Relaxed structures from a DFT study of the etch step (*N)2(*NH)Si(OCH3) + H2O(g) → (*N)2Si(OCH3)(OH)···*NH2 (H2O adding across the Si-N back bond (to *NH)) on β-Si3N4(0001) with 6.0 NH2 and 6.0 NH per nm²

They can include metastable forms, forms that only their symmetry keeps from distorting, and reference structures, such as a clean host or a free molecule. Many lattices were held, and may come from another functional. Learned potentials proposed many of the starting structures, and made any amorphous part.

A slab (1 C, 46 H, 68 N, 1 O and 45 Si atoms), relaxed in r2SCAN+rVV10 with the first 60 atoms held:
161
Lattice="13.1581 0 0 -6.5791 11.3953 0 0 0 22.5" pbc="T T F"
H 10.907 0.976 6
H 6.859 1.361 6
H 1.971 1.461 6
H 4.328 4.775 6
H 0.28 5.159 6
H 8.55 5.26 6
H -2.251 8.573 6
H 6.859 8.958 6
H 1.971 9.058 6
H 4.546 1.866 6.36
H -0.657 2.727 6.36
H 9.269 3.005 6.359
H -2.033 5.664 6.36
H 5.922 6.525 6.36
H 2.689 6.803 6.359
H 4.546 9.463 6.36
H -0.657 10.323 6.36
H -3.89 10.602 6.359
N 8.772 0 7.197
Si 10.487 0.212 7.197
Si 7.731 1.379 7.197
Si 1.52 2.207 7.197
N -0.203 2.392 7.197
N 4.609 2.426 7.197
N 8.752 2.779 7.197
N 2.193 3.798 7.197
Si 3.908 4.011 7.197
Si 1.152 5.177 7.197
Si 8.099 6.006 7.197
N -1.97 6.225 7.197
N 6.376 6.191 7.197
N 2.173 6.577 7.197
N -4.386 7.597 7.197
Si -2.672 7.809 7.197
Si 7.731 8.975 7.197
Si 1.52 9.804 7.197
N -0.203 9.989 7.197
N 4.609 10.023 7.197
N -4.406 10.375 7.197
N 4.386 0 8.649
N 10.985 1.02 8.649
N 1.97 1.372 8.649
N 6.783 1.406 8.649
Si 5.059 1.591 8.649
Si -1.152 2.42 8.649
Si 9.251 3.586 8.649
N -2.193 3.799 8.649
N 4.406 4.818 8.649
N 0.203 5.205 8.649
N 8.549 5.171 8.649
Si -1.52 5.389 8.649
Si 5.427 6.218 8.649
Si 2.672 7.384 8.649
N 4.386 7.597 8.649
N -2.173 8.617 8.649
N 1.97 8.969 8.649
N 6.782 9.003 8.649
Si 5.059 9.188 8.649
Si -1.152 10.017 8.649
Si -3.908 11.183 8.649
N 8.772 0.001 10.13
Si 10.494 0.201 10.102
Si 7.738 1.39 10.101
Si 1.509 2.212 10.094
N -0.218 2.39 10.099
N 4.615 2.413 10.094
N 8.763 2.79 10.094
N 2.193 3.802 10.119
Si 3.913 4 10.099
Si 1.159 5.191 10.099
Si 8.087 6.006 10.101
N -1.964 6.209 10.095
N 6.362 6.19 10.093
N 2.181 6.592 10.095
N -4.386 7.596 10.128
Si -2.666 7.796 10.101
Si 7.737 8.985 10.101
Si 1.505 9.806 10.101
N -0.22 9.99 10.095
N 4.617 10.01 10.095
N -4.403 10.39 10.095
N 1.966 1.387 11.544
N 10.992 1 11.559
N 6.789 1.417 11.553
Si 5.069 1.583 11.554
Si -1.155 2.4 11.567
Si 9.251 3.598 11.556
N 4.415 4.801 11.551
N 0.214 5.218 11.551
N 8.539 5.172 11.552
Si -1.506 5.385 11.557
Si 5.419 6.206 11.555
Si 2.668 7.402 11.556
N 4.386 7.596 11.65
N -2.17 8.599 11.554
N 1.952 8.974 11.554
N 6.791 9.006 11.551
Si 5.074 9.184 11.557
Si -1.168 10.004 11.556
Si -3.921 11.197 11.559
N -2.185 3.792 11.66
N -2.2 11.393 11.652
N 4.554 2.452 12.935
N 8.749 2.723 12.934
N 6.424 6.206 12.937
N -2.012 6.254 12.938
N 2.169 6.534 12.94
N -0.163 10.011 12.938
N 4.562 10.05 12.942
N -4.435 10.326 12.931
Si 10.468 0.226 13.018
Si 7.719 1.362 13.013
Si 1.551 2.226 12.994
N -0.148 2.391 12.964
Si 3.897 4.03 13.012
Si 1.144 5.169 13.009
Si 8.12 6.002 13.015
Si -2.682 7.827 13.019
Si 7.72 8.95 13.015
Si 1.53 9.803 13.016
N 2.195 3.811 13.135
N 8.773 7.592 13.175
N 2.185 11.392 13.175
H 9.506 2.669 13.618
H -0.471 3.104 13.624
H -2.434 5.621 13.621
H 2.928 6.479 13.621
H 6.095 6.896 13.615
H 4.126 9.414 13.613
H -0.508 10.682 13.625
H 4.215 1.824 13.659
H -3.745 10.376 13.677
O 2.106 1.449 14.341
N 10.878 1.141 14.425
N 6.721 1.299 14.425
N 4.326 4.924 14.425
N 0.148 5.069 14.417
N 8.685 5.17 14.421
N -2.244 8.721 14.432
N 6.708 8.838 14.413
N 2.097 8.976 14.425
H 8.375 4.217 14.55
H 6.011 9.559 14.545
H 11.849 1.377 14.573
H 6.092 2.075 14.58
H 5.304 5.142 14.559
H -0.524 5.809 14.57
H 1.791 8.022 14.558
H -1.26 8.911 14.57
H 0.53 0.148 14.739
C 1.296 0.735 15.251
H 10.438 0.822 15.278
H 7.224 1.064 15.272
H 3.898 4.582 15.276
H 0.646 4.833 15.266
H 8.612 5.703 15.278
H -2.676 8.383 15.283
H 7.205 8.645 15.272
H 2.03 9.512 15.28
H 1.931 0.045 15.815
H 0.816 1.424 15.961

A slab (1 C, 46 H, 68 N, 1 O and 45 Si atoms), relaxed in r2SCAN+rVV10 with the first 60 atoms held:
161
Lattice="13.1581 0 0 -6.5791 11.3953 0 0 0 22.5" pbc="T T F"
H 10.907 0.976 6
H 6.859 1.361 6
H 1.971 1.461 6
H 4.328 4.775 6
H 0.28 5.159 6
H 8.55 5.26 6
H -2.251 8.573 6
H 6.859 8.958 6
H 1.971 9.058 6
H 4.546 1.866 6.36
H -0.657 2.727 6.36
H 9.269 3.005 6.359
H -2.033 5.664 6.36
H 5.922 6.525 6.36
H 2.689 6.803 6.359
H 4.546 9.463 6.36
H -0.657 10.323 6.36
H -3.89 10.602 6.359
N 8.772 0 7.197
Si 10.487 0.212 7.197
Si 7.731 1.379 7.197
Si 1.52 2.207 7.197
N -0.203 2.392 7.197
N 4.609 2.426 7.197
N 8.752 2.779 7.197
N 2.193 3.798 7.197
Si 3.908 4.011 7.197
Si 1.152 5.177 7.197
Si 8.099 6.006 7.197
N -1.97 6.225 7.197
N 6.376 6.191 7.197
N 2.173 6.577 7.197
N -4.386 7.597 7.197
Si -2.672 7.809 7.197
Si 7.731 8.975 7.197
Si 1.52 9.804 7.197
N -0.203 9.989 7.197
N 4.609 10.023 7.197
N -4.406 10.375 7.197
N 4.386 0 8.649
N 10.985 1.02 8.649
N 1.97 1.372 8.649
N 6.783 1.406 8.649
Si 5.059 1.591 8.649
Si -1.152 2.42 8.649
Si 9.251 3.586 8.649
N -2.193 3.799 8.649
N 4.406 4.818 8.649
N 0.203 5.205 8.649
N 8.549 5.171 8.649
Si -1.52 5.389 8.649
Si 5.427 6.218 8.649
Si 2.672 7.384 8.649
N 4.386 7.597 8.649
N -2.173 8.617 8.649
N 1.97 8.969 8.649
N 6.782 9.003 8.649
Si 5.059 9.188 8.649
Si -1.152 10.017 8.649
Si -3.908 11.183 8.649
N 8.773 0.001 10.131
Si 10.494 0.2 10.102
Si 7.739 1.391 10.101
Si 1.509 2.213 10.094
N -0.217 2.39 10.097
N 4.617 2.415 10.094
N 8.762 2.791 10.094
N 2.192 3.803 10.125
Si 3.914 4 10.1
Si 1.158 5.192 10.1
Si 8.086 6.005 10.102
N -1.963 6.211 10.093
N 6.36 6.187 10.094
N 2.18 6.592 10.095
N -4.385 7.595 10.127
Si -2.666 7.797 10.102
Si 7.737 8.983 10.101
Si 1.504 9.806 10.101
N -0.221 9.991 10.096
N 4.618 10.01 10.094
N -4.403 10.389 10.094
N 1.969 1.387 11.545
N 6.791 8.996 11.549
N 4.382 0.002 11.649
N 10.994 1.001 11.558
N 6.793 1.421 11.555
Si 5.073 1.586 11.554
Si -1.16 2.405 11.562
Si 9.249 3.6 11.556
N 4.411 4.801 11.555
N 0.213 5.22 11.554
N 8.533 5.172 11.555
Si -1.508 5.389 11.557
Si 5.418 6.207 11.556
Si 2.667 7.403 11.555
N 4.385 7.595 11.647
N -2.172 8.602 11.554
N 1.952 8.975 11.555
Si 5.076 9.181 11.554
Si -1.168 10.006 11.557
Si -3.917 11.194 11.555
N -2.189 3.796 11.654
N 4.556 2.456 12.936
N 8.755 2.722 12.936
N 6.42 6.212 12.94
N -2.02 6.258 12.934
N 2.17 6.533 12.94
N -0.16 10.013 12.937
N 4.562 10.046 12.936
N -4.442 10.327 12.915
Si 10.474 0.221 13.017
Si 7.724 1.361 13.015
Si 1.542 2.225 12.983
N -0.152 2.419 12.955
Si 3.894 4.031 13.016
Si 1.141 5.173 13.014
Si 8.118 6.006 13.017
Si -2.687 7.835 13.023
Si 7.717 8.959 13.017
Si 1.533 9.804 13.017
N 2.189 3.81 13.164
N 8.768 7.596 13.178
N 2.19 11.393 13.178
H 4.204 1.818 13.646
H 9.514 2.67 13.618
H -0.476 3.139 13.604
H -2.44 5.626 13.618
H 2.929 6.484 13.621
H 6.089 6.903 13.616
H 4.153 9.411 13.622
H -0.512 10.67 13.632
H -3.864 10.503 13.73
O 2.06 1.362 14.299
N 10.913 1.131 14.42
N 6.725 1.301 14.427
N 4.33 4.928 14.425
N 0.138 5.087 14.419
N 8.682 5.172 14.422
N -2.234 8.709 14.44
N 6.717 8.879 14.425
N 2.095 8.976 14.427
H 11.895 1.348 14.525
H 6.095 2.077 14.577
H 8.374 4.217 14.551
H 5.307 5.151 14.556
H -0.535 5.831 14.553
H 1.781 8.025 14.563
H -1.248 8.882 14.587
H 6.078 9.65 14.569
H 10.514 0.792 15.286
H 7.228 1.072 15.274
H 3.893 4.62 15.283
H 0.629 4.867 15.275
H 8.614 5.704 15.279
H -2.682 8.386 15.288
H 7.228 8.667 15.273
H 2.031 9.515 15.281
C 1.683 1.778 15.594
H 0.597 1.93 15.675
H 2.176 2.719 15.876
H 1.976 1.001 16.306

A slab (1 C, 46 H, 68 N, 1 O and 45 Si atoms), relaxed in r2SCAN+rVV10 with the first 60 atoms held:
161
Lattice="13.1581 0 0 -6.5791 11.3953 0 0 0 22.5" pbc="T T F"
H 10.907 0.976 6
H 6.859 1.361 6
H 1.971 1.461 6
H 4.328 4.775 6
H 0.28 5.159 6
H 8.55 5.26 6
H -2.251 8.573 6
H 6.859 8.958 6
H 1.971 9.058 6
H 4.546 1.866 6.36
H -0.657 2.727 6.36
H 9.269 3.005 6.359
H -2.033 5.664 6.36
H 5.922 6.525 6.36
H 2.689 6.803 6.359
H 4.546 9.463 6.36
H -0.657 10.323 6.36
H -3.89 10.602 6.359
N 8.772 0 7.197
Si 10.487 0.212 7.197
Si 7.731 1.379 7.197
Si 1.52 2.207 7.197
N -0.203 2.392 7.197
N 4.609 2.426 7.197
N 8.752 2.779 7.197
N 2.193 3.798 7.197
Si 3.908 4.011 7.197
Si 1.152 5.177 7.197
Si 8.099 6.006 7.197
N -1.97 6.225 7.197
N 6.376 6.191 7.197
N 2.173 6.577 7.197
N -4.386 7.597 7.197
Si -2.672 7.809 7.197
Si 7.731 8.975 7.197
Si 1.52 9.804 7.197
N -0.203 9.989 7.197
N 4.609 10.023 7.197
N -4.406 10.375 7.197
N 4.386 0 8.649
N 10.985 1.02 8.649
N 1.97 1.372 8.649
N 6.783 1.406 8.649
Si 5.059 1.591 8.649
Si -1.152 2.42 8.649
Si 9.251 3.586 8.649
N -2.193 3.799 8.649
N 4.406 4.818 8.649
N 0.203 5.205 8.649
N 8.549 5.171 8.649
Si -1.52 5.389 8.649
Si 5.427 6.218 8.649
Si 2.672 7.384 8.649
N 4.386 7.597 8.649
N -2.173 8.617 8.649
N 1.97 8.969 8.649
N 6.782 9.003 8.649
Si 5.059 9.188 8.649
Si -1.152 10.017 8.649
Si -3.908 11.183 8.649
Si 10.494 0.198 10.1
Si 7.742 1.387 10.098
Si 1.508 2.208 10.103
N -0.218 2.389 10.094
N 4.617 2.415 10.094
N 8.759 2.791 10.093
N 2.192 3.799 10.127
Si 3.911 4.002 10.1
Si 1.158 5.189 10.101
Si 8.085 6.007 10.101
N -1.96 6.211 10.095
N 6.359 6.188 10.095
N 2.18 6.591 10.094
N -4.385 7.597 10.128
Si -2.664 7.797 10.102
Si 7.738 8.987 10.102
Si 1.505 9.803 10.101
N -0.219 9.99 10.095
N 4.618 10.009 10.094
N -4.4 10.392 10.095
N 2.195 11.392 10.127
Si 5.08 1.584 11.545
N 10.986 1.003 11.554
N 1.96 1.384 11.561
N 6.799 1.409 11.551
Si -1.167 2.409 11.552
Si 9.246 3.604 11.553
N -2.195 3.8 11.646
N 4.402 4.804 11.554
N 0.217 5.214 11.556
N 8.529 5.174 11.555
Si -1.503 5.387 11.558
Si 5.415 6.205 11.556
Si 2.666 7.397 11.556
N 4.384 7.595 11.649
N -2.168 8.6 11.554
N 1.95 8.97 11.556
N 6.794 9.009 11.553
Si 5.076 9.182 11.555
Si -1.165 10.005 11.556
Si -3.915 11.199 11.559
N 4.387 0.002 11.653
N -0.165 2.423 12.93
N 4.588 2.47 12.92
N 8.753 2.726 12.935
N 6.419 6.214 12.94
N -2.015 6.257 12.937
N 2.172 6.516 12.936
N -0.156 10.015 12.937
N 4.561 10.048 12.934
N -4.407 10.314 12.923
Si 10.48 0.225 13.018
Si 7.729 1.362 13.01
Si 1.517 2.207 13.02
Si 3.896 4.028 13.018
Si 1.144 5.151 13.02
Si 8.115 6.007 13.018
Si -2.687 7.829 13.018
Si 7.722 8.963 13.018
Si 1.538 9.803 13.018
N 2.198 3.786 13.183
N 8.768 7.596 13.18
N 2.193 11.393 13.184
H 9.514 2.675 13.615
H -0.512 3.086 13.624
H -2.43 5.624 13.622
H 2.929 6.478 13.62
H 6.087 6.906 13.615
H 4.161 9.415 13.626
H -0.514 10.668 13.632
H 4.465 1.856 13.714
H -3.723 10.348 13.674
N 10.925 1.127 14.423
N 6.736 1.323 14.438
O 1.758 1.358 14.404
N 4.339 4.916 14.427
N 0.145 5.077 14.425
N 8.681 5.173 14.422
N -2.238 8.724 14.431
N 6.716 8.885 14.424
N 2.094 8.968 14.424
H 11.913 1.302 14.561
H 8.382 4.217 14.552
H 5.309 5.157 14.57
H -0.517 5.823 14.584
H 1.781 8.017 14.559
H -1.25 8.887 14.57
H 6.091 9.668 14.564
H 6.233 2.176 14.651
H 3.589 0.585 15.008
H 10.49 0.8 15.277
H 7.253 1.02 15.255
C 2.812 1.3 15.321
H 3.865 4.67 15.285
H 0.613 4.792 15.274
H 8.616 5.705 15.281
H -2.674 8.386 15.28
H 7.234 8.686 15.271
H 2.05 9.502 15.282
H 3.283 2.282 15.476
H 2.419 0.957 16.283

A slab (1 C, 46 H, 68 N, 1 O and 45 Si atoms), relaxed in r2SCAN+rVV10 with the first 60 atoms held:
161
Lattice="13.1581 0 0 -6.5791 11.3953 0 0 0 25" pbc="T T F"
H 10.907 0.976 6
H 6.859 1.361 6
H 1.971 1.461 6
H 4.328 4.775 6
H 0.28 5.159 6
H 8.55 5.26 6
H -2.251 8.573 6
H 6.859 8.958 6
H 1.971 9.058 6
H 4.546 1.866 6.36
H -0.657 2.727 6.36
H 9.269 3.005 6.359
H -2.033 5.664 6.36
H 5.922 6.525 6.36
H 2.689 6.803 6.359
H 4.546 9.463 6.36
H -0.657 10.323 6.36
H -3.89 10.602 6.359
N 8.772 0 7.197
Si 10.487 0.212 7.197
Si 7.731 1.379 7.197
Si 1.52 2.207 7.197
N -0.203 2.392 7.197
N 4.609 2.426 7.197
N 8.752 2.779 7.197
N 2.193 3.798 7.197
Si 3.908 4.011 7.197
Si 1.152 5.177 7.197
Si 8.099 6.006 7.197
N -1.97 6.225 7.197
N 6.376 6.191 7.197
N 2.173 6.577 7.197
N -4.386 7.597 7.197
Si -2.672 7.809 7.197
Si 7.731 8.975 7.197
Si 1.52 9.804 7.197
N -0.203 9.989 7.197
N 4.609 10.023 7.197
N -4.406 10.375 7.197
N 4.386 0 8.649
N 10.985 1.02 8.649
N 1.97 1.372 8.649
N 6.783 1.406 8.649
Si 5.059 1.591 8.649
Si -1.152 2.42 8.649
Si 9.251 3.586 8.649
N -2.193 3.799 8.649
N 4.406 4.818 8.649
N 0.203 5.205 8.649
N 8.549 5.171 8.649
Si -1.52 5.389 8.649
Si 5.427 6.218 8.649
Si 2.672 7.384 8.649
N 4.386 7.597 8.649
N -2.173 8.617 8.649
N 1.97 8.969 8.649
N 6.782 9.003 8.649
Si 5.059 9.188 8.649
Si -1.152 10.017 8.649
Si -3.908 11.183 8.649
N 8.772 0.001 10.132
Si 10.494 0.2 10.102
Si 7.738 1.39 10.102
Si 1.509 2.213 10.094
N -0.218 2.389 10.099
N 4.616 2.413 10.095
N 8.762 2.791 10.094
N 2.193 3.803 10.12
Si 3.914 4 10.099
Si 1.159 5.191 10.099
Si 8.087 6.006 10.101
N -1.964 6.209 10.095
N 6.362 6.189 10.093
N 2.181 6.592 10.095
N -4.386 7.596 10.13
Si -2.665 7.796 10.102
Si 7.737 8.985 10.101
Si 1.505 9.806 10.101
N -0.22 9.99 10.095
N 4.618 10.01 10.095
N -4.403 10.39 10.095
N 1.966 1.387 11.543
N 10.993 0.999 11.56
N 6.789 1.417 11.553
Si 5.069 1.583 11.554
Si -1.155 2.4 11.567
Si 9.251 3.598 11.556
N 4.415 4.801 11.551
N 0.213 5.219 11.551
N 8.539 5.172 11.553
Si -1.506 5.385 11.557
Si 5.42 6.206 11.555
Si 2.668 7.402 11.556
N 4.387 7.596 11.649
N -2.17 8.599 11.555
N 1.952 8.974 11.555
N 6.792 9.006 11.552
Si 5.075 9.183 11.557
Si -1.169 10.005 11.556
Si -3.921 11.198 11.559
N -2.185 3.792 11.659
N -2.2 11.393 11.651
N 4.555 2.452 12.936
N 8.749 2.722 12.934
N 6.424 6.206 12.937
N -2.013 6.254 12.938
N 2.168 6.534 12.94
N -0.163 10.012 12.937
N 4.562 10.049 12.942
N -4.435 10.326 12.93
Si 10.468 0.225 13.019
Si 7.719 1.361 13.014
Si 1.551 2.227 12.993
N -0.148 2.392 12.963
Si 3.898 4.03 13.012
Si 1.144 5.169 13.009
Si 8.12 6.002 13.016
Si -2.682 7.827 13.02
Si 7.72 8.951 13.016
Si 1.53 9.803 13.017
N 2.196 3.812 13.134
N 8.773 7.592 13.178
N 2.185 11.392 13.178
H 9.507 2.668 13.617
H -0.471 3.105 13.623
H -2.434 5.621 13.621
H 2.927 6.48 13.622
H 6.095 6.896 13.616
H 4.126 9.413 13.613
H -0.508 10.682 13.625
H 4.215 1.824 13.659
H -3.745 10.378 13.677
O 2.105 1.449 14.34
N 10.881 1.141 14.425
N 6.721 1.299 14.427
N 4.326 4.924 14.426
N 0.149 5.068 14.417
N 8.686 5.17 14.422
N -2.242 8.721 14.433
N 6.708 8.84 14.414
N 2.095 8.976 14.425
H 8.376 4.216 14.549
H 6.011 9.56 14.545
H 11.851 1.376 14.573
H 6.092 2.076 14.581
H 5.304 5.141 14.56
H -0.523 5.808 14.57
H 1.789 8.022 14.559
H -1.258 8.909 14.571
H 0.53 0.147 14.737
C 1.293 0.738 15.251
H 10.441 0.822 15.279
H 7.224 1.065 15.273
H 3.898 4.581 15.277
H 0.647 4.832 15.266
H 8.611 5.702 15.279
H -2.674 8.382 15.283
H 7.206 8.647 15.274
H 2.029 9.512 15.281
H 1.927 0.051 15.82
H 0.809 1.428 15.956

A slab (1 C, 48 H, 68 N, 2 O and 45 Si atoms), relaxed in r2SCAN+rVV10 with the first 60 atoms held:
164
Lattice="13.1581 0 0 -6.5791 11.3953 0 0 0 25" pbc="T T F"
H 10.907 0.976 6
H 6.859 1.361 6
H 1.971 1.461 6
H 4.328 4.775 6
H 0.28 5.159 6
H 8.55 5.26 6
H -2.251 8.573 6
H 6.859 8.958 6
H 1.971 9.058 6
H 4.546 1.866 6.36
H -0.657 2.727 6.36
H 9.269 3.005 6.359
H -2.033 5.664 6.36
H 5.922 6.525 6.36
H 2.689 6.803 6.359
H 4.546 9.463 6.36
H -0.657 10.323 6.36
H -3.89 10.602 6.359
N 8.772 0 7.197
Si 10.487 0.212 7.197
Si 7.731 1.379 7.197
Si 1.52 2.207 7.197
N -0.203 2.392 7.197
N 4.609 2.426 7.197
N 8.752 2.779 7.197
N 2.193 3.798 7.197
Si 3.908 4.011 7.197
Si 1.152 5.177 7.197
Si 8.099 6.006 7.197
N -1.97 6.225 7.197
N 6.376 6.191 7.197
N 2.173 6.577 7.197
N -4.386 7.597 7.197
Si -2.672 7.809 7.197
Si 7.731 8.975 7.197
Si 1.52 9.804 7.197
N -0.203 9.989 7.197
N 4.609 10.023 7.197
N -4.406 10.375 7.197
N 4.386 0 8.649
N 10.985 1.02 8.649
N 1.97 1.372 8.649
N 6.783 1.406 8.649
Si 5.059 1.591 8.649
Si -1.152 2.42 8.649
Si 9.251 3.586 8.649
N -2.193 3.799 8.649
N 4.406 4.818 8.649
N 0.203 5.205 8.649
N 8.549 5.171 8.649
Si -1.52 5.389 8.649
Si 5.427 6.218 8.649
Si 2.672 7.384 8.649
N 4.386 7.597 8.649
N -2.173 8.617 8.649
N 1.97 8.969 8.649
N 6.782 9.003 8.649
Si 5.059 9.188 8.649
Si -1.152 10.017 8.649
Si -3.908 11.183 8.649
N 8.772 0.001 10.127
Si 10.493 0.201 10.104
Si 7.74 1.391 10.1
Si 1.508 2.212 10.096
N -0.217 2.386 10.101
N 4.615 2.416 10.091
N 8.763 2.792 10.095
N 2.19 3.803 10.123
Si 3.909 4 10.096
Si 1.157 5.192 10.102
Si 8.09 6.007 10.1
N -1.964 6.209 10.095
N 6.364 6.188 10.09
N 2.18 6.592 10.094
N -4.386 7.598 10.13
Si -2.665 7.797 10.103
Si 7.736 8.986 10.103
Si 1.503 9.808 10.099
N -0.223 9.992 10.097
N 4.617 10.01 10.093
N -4.405 10.393 10.1
N 1.981 1.398 11.549
Si 5.072 1.588 11.548
N 4.406 4.808 11.543
Si 5.417 6.207 11.543
N 10.99 0.997 11.562
N 6.791 1.419 11.55
Si -1.152 2.394 11.572
Si 9.255 3.598 11.557
N 0.214 5.22 11.554
N 8.544 5.174 11.551
Si -1.506 5.384 11.559
Si 2.664 7.404 11.553
N -2.177 8.604 11.555
N 1.951 8.976 11.551
N 6.788 9.002 11.553
Si 5.072 9.184 11.554
Si -1.172 10.007 11.559
Si -3.923 11.199 11.565
N 4.378 0.004 11.66
N -2.182 3.79 11.661
N 4.385 7.595 11.65
N 4.573 2.475 12.926
N 8.752 2.726 12.938
N 6.43 6.19 12.919
N -2.016 6.261 12.933
N 2.164 6.538 12.937
N -0.165 10.008 12.939
N 4.547 10.036 12.944
N -4.47 10.344 12.936
Si 10.475 0.228 13.032
Si 7.721 1.364 13.011
Si 1.561 2.24 12.991
N -0.132 2.372 12.953
Si 3.9 4.046 13.009
Si 1.133 5.178 13.021
Si 8.129 6.004 13.014
Si -2.683 7.836 13.026
Si 7.713 8.952 13.024
Si 1.527 9.809 13.012
N 8.762 0 13.164
N 2.197 3.826 13.165
N 8.77 7.597 13.179
H 4.262 1.825 13.64
H 9.513 2.679 13.618
H -2.414 5.628 13.627
H 2.918 6.503 13.622
H 6.039 6.804 13.627
H 4.03 9.411 13.569
H -0.519 10.662 13.636
H -0.532 2.937 13.7
H -3.856 10.48 13.734
O 2.121 1.41 14.327
N 6.722 1.308 14.426
N 4.348 4.947 14.416
N 0.144 5.109 14.429
N 8.675 5.181 14.426
N -2.244 8.717 14.436
N 2.107 8.983 14.417
H 5.801 9.255 14.415
N 10.884 1.115 14.452
N 6.753 8.916 14.463
H 6.126 2.107 14.593
H 8.388 4.226 14.581
H 5.335 5.077 14.589
H -0.53 5.849 14.566
H 1.778 8.04 14.573
H -1.267 8.895 14.617
H 11.835 1.01 14.802
H 6.874 8.149 15.107
H 0.844 0.45 15.157
H 10.258 0.881 15.214
H 7.22 1.05 15.269
H 3.853 4.693 15.261
H 0.622 4.876 15.289
H 8.71 5.72 15.279
H -2.753 8.485 15.278
H 2.085 9.531 15.268
C 2.486 2.045 15.549
H 3.498 2.462 15.49
H 6.827 10.521 15.531
O 0.259 0.055 15.827
H 1.792 2.849 15.815
H 2.455 1.289 16.335

A slab (1 C, 48 H, 68 N, 2 O and 45 Si atoms), relaxed in r2SCAN+rVV10 with the first 60 atoms held:
164
Lattice="13.1581 0 0 -6.5791 11.3953 0 0 0 25" pbc="T T F"
H 10.907 0.976 6
H 6.859 1.361 6
H 1.971 1.461 6
H 4.328 4.775 6
H 0.28 5.159 6
H 8.55 5.26 6
H -2.251 8.573 6
H 6.859 8.958 6
H 1.971 9.058 6
H 4.546 1.866 6.36
H -0.657 2.727 6.36
H 9.269 3.005 6.359
H -2.033 5.664 6.36
H 5.922 6.525 6.36
H 2.689 6.803 6.359
H 4.546 9.463 6.36
H -0.657 10.323 6.36
H -3.89 10.602 6.359
N 8.772 0 7.197
Si 10.487 0.212 7.197
Si 7.731 1.379 7.197
Si 1.52 2.207 7.197
N -0.203 2.392 7.197
N 4.609 2.426 7.197
N 8.752 2.779 7.197
N 2.193 3.798 7.197
Si 3.908 4.011 7.197
Si 1.152 5.177 7.197
Si 8.099 6.006 7.197
N -1.97 6.225 7.197
N 6.376 6.191 7.197
N 2.173 6.577 7.197
N -4.386 7.597 7.197
Si -2.672 7.809 7.197
Si 7.731 8.975 7.197
Si 1.52 9.804 7.197
N -0.203 9.989 7.197
N 4.609 10.023 7.197
N -4.406 10.375 7.197
N 4.386 0 8.649
N 10.985 1.02 8.649
N 1.97 1.372 8.649
N 6.783 1.406 8.649
Si 5.059 1.591 8.649
Si -1.152 2.42 8.649
Si 9.251 3.586 8.649
N -2.193 3.799 8.649
N 4.406 4.818 8.649
N 0.203 5.205 8.649
N 8.549 5.171 8.649
Si -1.52 5.389 8.649
Si 5.427 6.218 8.649
Si 2.672 7.384 8.649
N 4.386 7.597 8.649
N -2.173 8.617 8.649
N 1.97 8.969 8.649
N 6.782 9.003 8.649
Si 5.059 9.188 8.649
Si -1.152 10.017 8.649
Si -3.908 11.183 8.649
N 8.773 0 10.131
Si 10.493 0.2 10.102
Si 7.738 1.39 10.101
Si 1.508 2.212 10.094
N -0.219 2.388 10.098
N 4.614 2.412 10.094
N 8.762 2.791 10.094
N 2.192 3.8 10.12
Si 3.913 4 10.099
Si 1.159 5.191 10.101
Si 8.086 6.007 10.101
N -1.963 6.21 10.095
N 6.362 6.191 10.092
N 2.181 6.592 10.095
N -4.386 7.598 10.13
Si -2.665 7.796 10.102
Si 7.738 8.986 10.101
Si 1.505 9.805 10.102
N -0.22 9.99 10.095
N 4.618 10.01 10.096
N -4.402 10.391 10.095
N 1.959 1.381 11.55
N 4.416 4.801 11.548
N 10.99 1 11.559
N 6.79 1.415 11.552
Si 5.071 1.584 11.553
Si -1.162 2.403 11.562
Si 9.249 3.601 11.555
N 0.215 5.217 11.553
N 8.54 5.175 11.551
Si -1.503 5.386 11.558
Si 5.419 6.206 11.555
Si 2.668 7.401 11.557
N 4.387 7.597 11.65
N -2.169 8.6 11.555
N 1.952 8.974 11.555
N 6.794 9.013 11.554
Si 5.075 9.184 11.558
Si -1.166 10.005 11.555
Si -3.917 11.195 11.559
N -2.188 3.795 11.655
N -2.198 11.394 11.651
N 4.558 2.457 12.932
N 8.746 2.726 12.933
N 6.428 6.208 12.932
N -2.007 6.255 12.94
N 2.168 6.534 12.941
N -0.164 10.012 12.939
N 4.562 10.052 12.944
N -4.425 10.327 12.936
Si 10.465 0.228 13.019
Si 7.718 1.363 13.014
Si 1.538 2.238 12.983
N -0.157 2.399 12.958
Si 3.904 4.039 13.017
Si 1.142 5.171 13.019
Si 8.122 6.004 13.015
Si -2.679 7.825 13.019
Si 7.722 8.951 13.016
Si 1.53 9.802 13.018
N 2.199 3.81 13.129
N -4.382 7.594 13.177
N 2.182 11.392 13.177
H 9.502 2.673 13.618
H -0.471 3.12 13.615
H -2.42 5.623 13.628
H 2.928 6.475 13.622
H 6.09 6.883 13.619
H 4.122 9.417 13.612
H -0.509 10.683 13.626
H 4.258 1.83 13.673
H -3.705 10.335 13.658
N 10.871 1.147 14.424
N 6.721 1.305 14.429
O 2.038 1.508 14.4
N 4.318 4.929 14.424
N 0.164 5.05 14.43
N 8.687 5.174 14.422
N -2.243 8.725 14.432
N 6.71 8.836 14.413
N 2.098 8.977 14.426
H 6 9.542 14.548
H 0.481 0.13 14.573
H 11.834 1.408 14.569
H 6.118 2.099 14.599
H 8.372 4.222 14.554
H 5.29 5.148 14.587
H -0.506 5.784 14.611
H 1.8 8.02 14.561
H -1.258 8.91 14.567
C 1.22 0.648 15.183
H 10.433 0.834 15.28
H 7.227 1.054 15.269
H 3.827 4.65 15.268
H 0.672 4.773 15.265
H 8.611 5.709 15.278
H -2.666 8.37 15.281
H 7.198 8.627 15.274
H 2.036 9.511 15.282
H 2.279 2.91 15.586
H -4.724 11.293 15.662
H 0.71 1.235 15.959
O 2.284 3.577 16.304
H 2.358 3.068 17.116
